Relaxed structures: Fm-3m NbN(100) on R-3c IrF3(11-20)

8 cells of NbN(100) on 2 of IrF3(11-20), with [01-3] along [2-201]; the film is strained by +4.0% and −4.9% in the plane and +0.6% along its normal. The learned potential PET-MAD placed the film on the substrate, for up to three pairs of terminations. DFT then relaxed up to 6 Å on each side of the interface, with the rest of the substrate held and the rest of the film rigid, and the same atoms of each slab alone.

The interface (96 F, 32 Ir, 48 N and 48 Nb atoms), relaxed in r2SCAN+rVV10:
224
Lattice="0.8674 7.1881 0 -10.6822 0 0 0 0 46.08" pbc="T T F"
F -7.139 1.276 6.717
F -1.798 1.276 6.717
F -7.276 5.343 7.12
F -1.935 5.343 7.12
F -9.657 0.662 7.222
F -4.316 0.662 7.222
Ir -8.039 0.054 7.994
Ir -2.698 0.054 7.994
Ir -7.596 3.469 7.986
Ir -2.255 3.469 7.986
F -9.337 4.144 8.694
F -3.996 4.144 8.694
F -5.441 6.516 8.8
F -0.1 6.516 8.8
F -7.932 1.759 8.972
F -2.591 1.759 8.972
F -8.157 6.409 9.548
F -2.815 6.409 9.548
F -5.226 1.778 9.551
F 0.115 1.778 9.551
F -6.673 4.189 9.608
F -1.332 4.189 9.608
Ir -4.923 3.567 10.408
Ir 0.418 3.567 10.408
Ir -4.478 7.151 10.413
Ir 0.863 7.151 10.413
F -7.056 0.624 11.243
F -1.715 0.624 11.243
F -8.535 2.966 11.241
F -3.194 2.966 11.241
F -9.99 5.354 11.277
F -4.649 5.354 11.277
F -7.342 5.388 12.028
F -2.001 5.388 12.028
F -9.73 0.62 12.067
F -4.389 0.62 12.067
F -5.844 2.979 12.089
F -0.503 2.979 12.089
Ir -8.012 0 12.895
Ir -2.671 0 12.895
Ir -7.578 3.594 12.895
Ir -2.237 3.594 12.895
F -9.309 4.23 13.684
F -3.968 4.23 13.684
F -5.413 6.552 13.684
F -0.072 6.552 13.684
F -7.795 1.797 13.76
F -2.454 1.797 13.76
F -5.124 1.797 14.474
F 0.217 1.797 14.474
F -6.638 4.23 14.549
F -1.297 4.23 14.549
F -8.084 6.552 14.549
F -2.743 6.552 14.549
Ir -5.341 0 15.339
Ir 0 0 15.339
Ir -4.907 3.594 15.339
Ir 0.434 3.594 15.339
F -7.072 0.636 16.128
F -1.731 0.636 16.128
F -8.517 2.958 16.128
F -3.176 2.958 16.128
F -4.691 5.391 16.204
F 0.651 5.391 16.204
F -7.361 5.391 16.918
F -2.02 5.391 16.918
F -9.743 0.636 16.993
F -4.402 0.636 16.993
F -5.847 2.958 16.993
F -0.506 2.958 16.993
Ir -8.012 0 17.783
Ir -2.671 0 17.783
Ir -7.578 3.594 17.783
Ir -2.237 3.594 17.783
F -7.795 1.797 18.648
F -2.454 1.797 18.648
F -9.309 4.23 18.572
F -3.968 4.23 18.572
F -5.413 6.552 18.572
F -0.072 6.552 18.572
F -5.124 1.797 19.362
F 0.217 1.797 19.362
F -6.638 4.23 19.438
F -1.297 4.23 19.438
F -8.084 6.552 19.438
F -2.743 6.552 19.438
Ir -5.341 0 20.227
Ir 0 0 20.227
Ir -4.907 3.594 20.227
Ir 0.434 3.594 20.227
F -1.712 0.661 21.015
F -3.212 2.859 21.007
F -7.053 0.594 21.088
F -8.535 3.019 21.081
F -10.024 5.389 21.1
F -4.685 5.392 21.1
F -9.659 0.684 21.819
F -5.912 2.919 21.847
F -2.052 5.473 21.77
F -4.451 0.582 21.911
F -0.472 3.022 21.884
F -7.228 5.441 21.893
Ir -2.242 3.635 22.57
Ir -2.677 0.073 22.713
Ir -7.559 3.661 22.72
Ir -8.024 0.043 22.805
F -3.971 4.038 23.415
F -2.445 1.885 23.534
F -7.985 1.89 23.601
F -9.148 4.615 23.567
F -0.07 6.957 23.567
F -1.343 4.629 24.008
F -5.675 6.614 24.044
F -6.414 4.264 24.245
F -5.611 1.569 24.299
F -10.346 2.529 24.296
F -2.743 6.8 24.34
F -8.168 6.761 24.411
Ir -4.898 3.206 24.995
Ir 0.252 4.332 25.079
Ir 0.011 0.905 25.391
F -3.886 4.817 25.809
Ir -5.386 7.168 25.984
F -3.631 1.91 26.055
F 0.093 6.197 26.052
F -1.434 3.841 26.205
F -8.686 4.315 26.169
F -6.327 2.818 26.312
Nb -10.267 1.678 27.459
Nb -4.427 5.495 27.607
N -5.599 0.661 27.808
Nb -7.703 0.078 27.918
Nb -3.675 1.372 28.121
N -4.042 3.464 28.123
N 0.155 3.997 28.124
N -2.456 5.965 28.143
N -8.882 6.842 28.101
N -1.511 1.423 28.221
N -8.251 2.242 28.163
Nb -1.871 3.793 28.234
Nb -8.619 4.638 28.221
Nb -6.119 2.779 28.323
N -6.414 5.08 28.3
Nb -0.243 6.263 28.267
Nb -5.677 0.645 30.147
Nb -2.345 5.795 30.238
N -7.745 0.084 30.312
Nb -1.611 1.606 30.297
Nb -8.11 2.155 30.264
Nb -4.027 3.177 30.261
Nb 0.067 4.179 30.273
N -4.423 5.553 30.337
Nb -8.954 6.702 30.286
N -3.611 0.922 30.352
N -10.213 1.928 30.435
N -8.512 4.474 30.384
Nb -6.498 5.181 30.43
N -0.375 6.5 30.445
N -6.119 2.91 30.491
N -2 3.703 30.492
N -5.712 0.707 32.428
N -8.173 2.468 32.531
N -4.045 3.35 32.548
N 0.065 4.29 32.541
N -2.39 6.084 32.515
N -8.941 6.945 32.543
Nb -3.647 1.091 32.622
N -1.598 1.628 32.563
Nb -8.542 4.684 32.596
N -6.494 5.221 32.634
Nb -7.752 0.284 32.67
Nb -10.226 2.061 32.664
Nb -6.138 2.997 32.661
Nb -2 3.92 32.715
Nb -4.443 5.682 32.656
Nb -0.352 6.595 32.668
Nb -5.663 0.295 34.765
N -3.606 0.744 34.765
Nb -1.549 1.193 34.765
N -10.174 1.642 34.765
Nb -8.117 2.092 34.765
N -6.06 2.541 34.765
Nb -4.003 2.99 34.765
N -1.946 3.439 34.765
Nb 0.111 3.889 34.765
N -8.514 4.338 34.765
Nb -6.457 4.787 34.765
N -4.399 5.237 34.765
Nb -2.342 5.686 34.765
N -0.285 6.135 34.765
Nb -8.91 6.584 34.765
N -6.853 7.034 34.765
N -5.664 0.315 36.931
N -1.55 1.214 36.931
N -8.118 2.112 36.931
N -4.004 3.011 36.931
N 0.11 3.909 36.931
N -6.457 4.808 36.931
N -2.343 5.706 36.931
N -8.911 6.605 36.931
Nb -3.606 0.764 37.138
Nb -10.174 1.663 37.138
Nb -6.06 2.561 37.138
Nb -1.946 3.46 37.138
Nb -8.514 4.358 37.138
Nb -4.399 5.257 37.138
Nb -0.285 6.155 37.138
Nb -6.853 7.054 37.138
Nb -5.662 0.288 39.054
Nb -1.548 1.186 39.054
Nb -8.116 2.085 39.054
Nb -4.001 2.983 39.054
Nb 0.113 3.882 39.054
Nb -6.455 4.78 39.054
Nb -2.341 5.679 39.054
Nb -8.909 6.577 39.054
N -3.604 0.741 39.341
N -10.172 1.639 39.341
N -6.058 2.538 39.341
N -1.944 3.436 39.341
N -8.512 4.335 39.341
N -4.397 5.233 39.341
N -0.283 6.132 39.341
N -6.851 7.03 39.341

The strained slab of Fm-3m NbN(100) alone (48 N and 48 Nb atoms), relaxed in r2SCAN+rVV10:
96
Lattice="0.8674 7.1881 0 -10.6822 0 0 0 0 25.6" pbc="T T F"
N -5.048 2.77 7.023
N 0.727 6.365 7.023
N -2.59 1.034 7.062
N -9.157 1.899 7.138
N -7.497 4.628 7.063
N -3.382 5.492 7.138
N -6.68 0.025 7.231
N -0.905 3.62 7.23
Nb -4.658 0.663 7.439
Nb -0.508 1.319 7.43
Nb -7.142 2.482 7.443
Nb -9.566 4.257 7.439
Nb -5.415 4.912 7.43
Nb -1.367 6.077 7.443
Nb -2.982 3.305 7.46
Nb -7.89 6.9 7.46
Nb -2.59 0.801 9.355
Nb -9.094 1.619 9.396
Nb -5.024 2.605 9.378
Nb -7.497 4.395 9.355
Nb -3.319 5.213 9.396
Nb -9.931 6.198 9.377
Nb -6.737 0.057 9.466
N -0.53 1.343 9.525
Nb -0.963 3.651 9.466
N -5.438 4.937 9.525
N -4.642 0.363 9.552
N -7.088 2.242 9.596
N -2.969 3 9.583
N -9.549 3.957 9.552
N -1.313 5.836 9.596
N -7.876 6.594 9.582
N -2.589 0.976 11.627
N -9.149 1.835 11.647
N -5.043 2.719 11.631
N -7.496 4.57 11.627
N -3.374 5.429 11.647
N 0.731 6.313 11.631
N -6.696 0.071 11.681
N -0.921 3.665 11.681
Nb -4.638 0.509 11.838
Nb -0.533 1.423 11.818
Nb -2.989 3.223 11.839
Nb -9.546 4.103 11.838
Nb -5.44 5.017 11.818
Nb -7.896 6.817 11.839
Nb -7.126 2.396 11.865
Nb -1.351 5.99 11.865
N -4.612 0.089 13.919
Nb -2.554 0.539 13.919
N -0.497 0.988 13.919
Nb -9.122 1.437 13.919
N -7.065 1.886 13.919
Nb -5.008 2.336 13.919
N -2.951 2.785 13.919
Nb -0.894 3.234 13.919
N -9.519 3.683 13.919
Nb -7.462 4.133 13.919
N -5.405 4.582 13.919
Nb -3.348 5.031 13.919
N -1.29 5.481 13.919
Nb -9.915 5.93 13.919
N -7.858 6.379 13.919
Nb -5.801 6.828 13.919
N -2.555 0.559 16.085
N -9.123 1.458 16.085
N -5.009 2.356 16.085
N -0.895 3.255 16.085
N -7.463 4.153 16.085
N -3.348 5.052 16.085
N -9.916 5.95 16.085
N -5.802 6.849 16.085
Nb -4.611 0.11 16.292
Nb -0.497 1.008 16.292
Nb -7.065 1.907 16.292
Nb -2.951 2.805 16.292
Nb -9.519 3.704 16.292
Nb -5.404 4.602 16.292
Nb -1.29 5.501 16.292
Nb -7.858 6.399 16.292
Nb -2.553 0.532 18.208
Nb -9.121 1.43 18.208
Nb -5.006 2.329 18.208
Nb -0.892 3.227 18.208
Nb -7.46 4.126 18.208
Nb -3.346 5.024 18.208
Nb -9.914 5.923 18.208
Nb -5.8 6.821 18.208
N -4.609 0.086 18.496
N -0.495 0.985 18.496
N -7.063 1.883 18.496
N -2.949 2.782 18.496
N -9.517 3.68 18.496
N -5.403 4.579 18.496
N -1.288 5.477 18.496
N -7.856 6.376 18.496

The interface (96 F, 32 Ir, 48 N and 48 Nb atoms), relaxed in r2SCAN+rVV10:
224
Lattice="0.8674 7.1881 0 -10.6822 0 0 0 0 46.08" pbc="T T F"
F -9.278 0.852 6.795
F -3.937 0.852 6.795
F -6.29 2.803 6.794
F -0.949 2.803 6.794
F -7.376 5.41 7.05
F -2.035 5.41 7.05
Ir -8.009 0.029 7.945
Ir -2.668 0.029 7.945
Ir -7.578 3.597 7.944
Ir -2.237 3.597 7.944
F -7.777 1.81 8.832
F -2.436 1.81 8.832
F -9.304 4.28 8.827
F -3.963 4.28 8.827
F -5.432 6.499 8.828
F -0.091 6.499 8.828
F -10.458 1.796 9.557
F -5.117 1.796 9.557
F -6.688 4.2 9.619
F -1.347 4.2 9.619
F -8.033 6.592 9.607
F -2.692 6.592 9.607
Ir -4.929 3.596 10.435
Ir 0.413 3.596 10.435
Ir -9.795 7.186 10.431
Ir -4.454 7.186 10.431
F -7.051 0.612 11.249
F -1.71 0.612 11.249
F -8.537 2.988 11.246
F -3.196 2.988 11.246
F -4.691 5.391 11.304
F 0.65 5.391 11.304
F -7.361 5.391 12.037
F -2.02 5.391 12.037
F -9.722 0.65 12.088
F -4.381 0.65 12.088
F -5.863 2.947 12.096
F -0.522 2.947 12.096
Ir -8.012 0 12.907
Ir -2.671 0 12.907
Ir -7.578 3.594 12.907
Ir -2.237 3.594 12.907
F -9.309 4.23 13.696
F -3.968 4.23 13.696
F -5.413 6.552 13.696
F -0.072 6.552 13.696
F -7.795 1.797 13.772
F -2.454 1.797 13.772
F -5.124 1.797 14.486
F 0.217 1.797 14.486
F -6.638 4.23 14.561
F -1.297 4.23 14.561
F -8.084 6.552 14.561
F -2.743 6.552 14.561
Ir -5.341 0 15.351
Ir 0 0 15.351
Ir -4.907 3.594 15.351
Ir 0.434 3.594 15.351
F -7.072 0.636 16.14
F -1.731 0.636 16.14
F -8.517 2.958 16.14
F -3.176 2.958 16.14
F -4.691 5.391 16.216
F 0.651 5.391 16.216
F -7.361 5.391 16.93
F -2.02 5.391 16.93
F -9.743 0.636 17.006
F -4.402 0.636 17.006
F -5.847 2.958 17.006
F -0.506 2.958 17.006
Ir -8.012 0 17.795
Ir -2.671 0 17.795
Ir -7.578 3.594 17.795
Ir -2.237 3.594 17.795
F -9.309 4.23 18.584
F -3.968 4.23 18.584
F -5.413 6.552 18.584
F -0.072 6.552 18.584
F -7.795 1.797 18.66
F -2.454 1.797 18.66
F -5.124 1.797 19.374
F 0.217 1.797 19.374
F -6.638 4.23 19.45
F -1.297 4.23 19.45
F -8.084 6.552 19.45
F -2.743 6.552 19.45
Ir -5.341 0 20.239
Ir 0 0 20.239
Ir -4.907 3.594 20.239
Ir 0.434 3.594 20.239
F -7.088 0.614 21.033
F -1.762 0.587 21.027
F -8.496 2.972 21.005
F -3.142 2.985 20.988
F -4.722 5.397 21.101
F 0.611 5.398 21.082
F -2.095 5.403 21.818
F -7.423 5.457 21.811
F -9.74 0.667 21.881
F -4.447 0.65 21.914
F -5.794 2.942 21.906
F -0.485 2.921 21.885
Ir -7.539 3.637 22.625
Ir -8.009 0.043 22.715
Ir -2.7 0.001 22.688
Ir -2.22 3.589 22.655
F -9.287 4.29 23.238
F -0.053 6.663 23.327
F -3.933 4.231 23.356
F -7.601 1.837 23.517
F -2.333 1.784 23.518
F -5.413 6.728 23.5
F -6.573 4.319 24.273
F -1.404 4.093 24.452
F -2.813 6.62 24.457
F -8.126 6.695 24.473
F -4.65 1.994 24.659
F -9.812 2.094 24.691
Ir 0.012 0.37 25.227
Ir 0.423 3.969 25.249
Ir -4.924 3.842 25.299
Ir -5.255 0.299 25.409
F -0.163 5.859 25.651
F -5.348 5.751 25.843
F -1.604 1.294 25.938
F -8.381 3.915 25.914
F -6.898 1.284 26.085
F -3.144 3.263 26.084
Nb -0.38 0.918 27.591
Nb -9.557 3.724 27.597
Nb -5.371 4.34 27.641
Nb -4.577 0.112 27.695
N -9.149 1.565 27.895
N -3.392 5.17 27.934
N -4.988 2.252 28.11
N -0.83 3.133 28.119
N -9.856 5.888 28.084
N -2.56 0.469 28.213
Nb -7.081 1.82 28.189
Nb -2.982 2.978 28.17
N -7.409 4.137 28.225
Nb -1.234 5.404 28.213
Nb -7.862 6.561 28.217
N -5.713 6.829 28.231
Nb -9.107 1.296 30.077
Nb -3.367 4.861 30.088
N -0.503 1.054 30.244
Nb -0.872 3.309 30.219
N -9.491 3.661 30.223
N -4.581 0.071 30.28
Nb -2.478 0.33 30.297
Nb -4.97 2.435 30.295
Nb -7.404 3.923 30.307
N -5.43 4.681 30.311
Nb -9.949 5.999 30.275
N -7.828 6.268 30.329
Nb -5.79 6.925 30.33
N -7.046 1.824 30.411
N -2.873 2.649 30.356
N -1.333 5.384 30.401
N -9.131 1.489 32.372
N -3.387 5.062 32.38
N -2.52 0.724 32.501
Nb -0.42 0.802 32.51
N -4.993 2.149 32.5
N -0.868 3.243 32.537
Nb -9.417 3.596 32.523
N -7.447 4.333 32.505
Nb -5.356 4.364 32.52
N -9.917 5.761 32.483
Nb -3.626 7.168 32.514
Nb -7.127 2.061 32.612
Nb -2.986 2.936 32.555
Nb -1.373 5.653 32.616
Nb -7.904 6.543 32.563
N -5.77 6.838 32.557
N -4.586 0.006 34.7
Nb -2.529 0.455 34.7
N -0.472 0.904 34.7
Nb -9.097 1.353 34.7
N -7.04 1.803 34.7
Nb -4.983 2.252 34.7
N -2.925 2.701 34.7
Nb -0.868 3.15 34.7
N -9.493 3.6 34.7
Nb -7.436 4.049 34.7
N -5.379 4.498 34.7
Nb -3.322 4.947 34.7
N -1.265 5.397 34.7
Nb -9.89 5.846 34.7
N -7.833 6.295 34.7
Nb -5.776 6.745 34.7
N -2.53 0.475 36.866
N -9.098 1.374 36.866
N -4.984 2.272 36.866
N -0.869 3.171 36.866
N -7.437 4.069 36.866
N -3.323 4.968 36.866
N -9.891 5.866 36.866
N -5.777 6.765 36.866
Nb -4.586 0.026 37.073
Nb -0.472 0.924 37.073
Nb -7.04 1.823 37.073
Nb -2.925 2.721 37.073
Nb -9.493 3.62 37.073
Nb -5.379 4.518 37.073
Nb -1.265 5.417 37.073
Nb -7.833 6.316 37.073
Nb -2.527 0.448 38.989
Nb -9.095 1.346 38.989
Nb -4.981 2.245 38.989
Nb -0.867 3.143 38.989
Nb -7.435 4.042 38.989
Nb -3.32 4.94 38.989
Nb -9.888 5.839 38.989
Nb -5.774 6.737 38.989
N -4.584 0.002 39.277
N -0.47 0.901 39.277
N -7.038 1.799 39.277
N -2.923 2.698 39.277
N -9.491 3.596 39.277
N -5.377 4.495 39.277
N -1.263 5.393 39.277
N -7.831 6.292 39.277

The interface (96 F, 32 Ir, 48 N and 48 Nb atoms), relaxed in r2SCAN+rVV10:
224
Lattice="0.8674 7.1881 0 -10.6822 0 0 0 0 46.08" pbc="T T F"
F -7.288 5.71 6.714
F -1.947 5.71 6.714
F -6.604 1.645 6.868
F -1.263 1.645 6.868
F -9.012 1.78 6.888
F -3.671 1.78 6.888
Ir -7.729 3.209 7.735
Ir -2.388 3.209 7.735
Ir -7.869 0.251 7.761
Ir -2.528 0.251 7.761
F -9.226 4.268 8.551
F -3.885 4.268 8.551
F -5.48 6.452 8.585
F -0.139 6.452 8.585
F -7.755 1.782 9.025
F -2.414 1.782 9.025
F -6.534 4.213 9.052
F -1.193 4.213 9.052
F -8.174 6.519 9.142
F -2.833 6.519 9.142
F -10.443 1.783 9.287
F -5.102 1.783 9.287
Ir -4.926 3.601 10.136
Ir 0.415 3.601 10.136
Ir -9.801 7.163 10.151
Ir -4.46 7.163 10.151
F -7.017 0.598 11.042
F -1.676 0.598 11.042
F -8.577 2.998 11.039
F -3.236 2.998 11.039
F -4.694 5.38 11.024
F 0.647 5.38 11.024
F -9.701 0.639 11.787
F -4.36 0.639 11.787
F -5.881 2.966 11.792
F -0.54 2.966 11.792
F -7.371 5.391 11.797
F -2.03 5.391 11.797
Ir -8.012 0 12.667
Ir -2.671 0 12.667
Ir -7.578 3.594 12.667
Ir -2.237 3.594 12.667
F -7.795 1.797 13.532
F -2.454 1.797 13.532
F -9.309 4.23 13.456
F -3.968 4.23 13.456
F -5.413 6.552 13.456
F -0.072 6.552 13.456
F -5.124 1.797 14.246
F 0.217 1.797 14.246
F -6.638 4.23 14.322
F -1.297 4.23 14.322
F -8.084 6.552 14.322
F -2.743 6.552 14.322
Ir -5.341 0 15.111
Ir 0 0 15.111
Ir -4.907 3.594 15.111
Ir 0.434 3.594 15.111
F -7.072 0.636 15.9
F -1.731 0.636 15.9
F -8.517 2.958 15.9
F -3.176 2.958 15.9
F -4.691 5.391 15.976
F 0.651 5.391 15.976
F -7.361 5.391 16.69
F -2.02 5.391 16.69
F -9.743 0.636 16.766
F -4.402 0.636 16.766
F -5.847 2.958 16.766
F -0.506 2.958 16.766
Ir -8.012 0 17.555
Ir -2.671 0 17.555
Ir -7.578 3.594 17.555
Ir -2.237 3.594 17.555
F -9.309 4.23 18.345
F -3.968 4.23 18.345
F -5.413 6.552 18.345
F -0.072 6.552 18.345
F -7.795 1.797 18.42
F -2.454 1.797 18.42
F -5.124 1.797 19.134
F 0.217 1.797 19.134
F -6.638 4.23 19.21
F -1.297 4.23 19.21
F -8.084 6.552 19.21
F -2.743 6.552 19.21
Ir -5.341 0 19.999
Ir 0 0 19.999
Ir -4.907 3.594 19.999
Ir 0.434 3.594 19.999
F -7.069 0.585 20.845
F -1.713 0.683 20.764
F -3.19 2.906 20.751
F -8.52 3.016 20.849
F -4.694 5.394 20.876
F 0.646 5.389 20.872
F -2.015 5.391 21.498
F -9.7 0.642 21.649
F -4.406 0.625 21.646
F -5.886 2.958 21.654
F -0.503 2.983 21.652
F -7.371 5.403 21.674
Ir -2.257 3.61 22.387
Ir -1.79 7.177 22.384
Ir -8.007 0.002 22.55
Ir -7.578 3.613 22.55
F -3.956 4.227 23.232
F -0.1 6.56 23.244
F -2.431 1.796 23.279
F -7.779 1.805 23.421
F -9.183 4.342 23.508
F -5.517 6.461 23.485
F -5.09 1.612 23.938
F -2.685 6.381 23.931
F 0.238 1.98 23.961
F -1.383 4.382 23.95
F -6.662 4.127 24.225
F -8.053 6.681 24.232
Ir -4.763 3.352 24.84
Ir -0.148 0.24 24.853
Ir 0.288 3.703 24.985
Ir -4.296 7.085 24.962
F -4.308 5.171 25.889
F 0.244 5.627 25.903
F -3.593 0.483 26.131
F -1.301 3.058 26.13
F -9.717 1.2 26.233
F -5.867 2.321 26.185
N -1.295 0.776 27.901
N -6.191 4.437 27.913
N -5.427 0.018 28.024
N -3.684 2.702 28.051
N -2.057 5.294 28.101
N -8.603 6.227 28.064
Nb -3.401 0.389 28.2
N -7.801 1.681 28.21
Nb -5.767 2.358 28.235
Nb -1.585 2.835 28.152
N 0.388 3.57 28.164
Nb -4.134 4.974 28.189
Nb -0.016 5.916 28.196
Nb -9.886 1.281 28.272
Nb -8.234 3.999 28.297
Nb -6.511 6.523 28.252
Nb -1.211 0.74 30.2
Nb -3.705 2.414 30.23
Nb -6.147 4.32 30.219
Nb -8.634 6.003 30.241
Nb -4.456 6.898 30.228
Nb -7.887 1.78 30.328
Nb -10.23 3.246 30.305
Nb -2.098 5.426 30.256
N -5.781 2.069 30.434
N -1.662 3.033 30.355
N -4.073 4.68 30.408
N -0.006 5.654 30.379
N -6.576 6.615 30.367
N -3.287 0.342 30.485
N -9.841 1.035 30.483
N -8.218 3.909 30.494
N -1.27 0.805 32.494
N -3.709 2.65 32.511
N 0.402 3.501 32.537
N -6.162 4.399 32.501
N -2.051 5.332 32.526
N -8.62 6.235 32.517
N -4.502 7.092 32.503
N -7.82 1.743 32.576
Nb -3.344 0.462 32.731
Nb -9.887 1.276 32.686
Nb -5.754 2.182 32.689
Nb -1.672 3.108 32.694
Nb -8.245 4.062 32.737
Nb -4.103 4.886 32.696
Nb 0.003 5.778 32.7
Nb -6.569 6.701 32.702
Nb -1.221 0.403 34.786
N -9.846 0.852 34.786
Nb -7.789 1.301 34.786
N -5.732 1.75 34.786
Nb -3.675 2.2 34.786
N -1.618 2.649 34.786
Nb -10.243 3.098 34.786
N -8.186 3.547 34.786
Nb -6.129 3.997 34.786
N -4.072 4.446 34.786
Nb -2.014 4.895 34.786
N 0.043 5.345 34.786
Nb -8.582 5.794 34.786
N -6.525 6.243 34.786
Nb -4.468 6.692 34.786
N -2.411 7.142 34.786
N -1.222 0.423 36.951
N -7.79 1.322 36.951
N -3.676 2.22 36.951
N -10.244 3.119 36.951
N -6.13 4.017 36.951
N -2.015 4.916 36.951
N -8.583 5.814 36.951
N -4.469 6.713 36.951
Nb -9.846 0.872 37.158
Nb -5.732 1.771 37.158
Nb -1.618 2.669 37.158
Nb -8.186 3.568 37.158
Nb -4.071 4.466 37.158
Nb 0.043 5.365 37.158
Nb -6.525 6.263 37.158
Nb -2.411 7.162 37.158
Nb -1.22 0.396 39.075
Nb -7.788 1.294 39.075
Nb -3.673 2.193 39.075
Nb -10.241 3.091 39.075
Nb -6.127 3.99 39.075
Nb -2.013 4.888 39.075
Nb -8.581 5.787 39.075
Nb -4.466 6.685 39.075
N -9.844 0.849 39.362
N -5.73 1.747 39.362
N -1.616 2.646 39.362
N -8.184 3.544 39.362
N -4.07 4.443 39.362
N 0.045 5.341 39.362
N -6.523 6.24 39.362
N -2.409 7.138 39.362
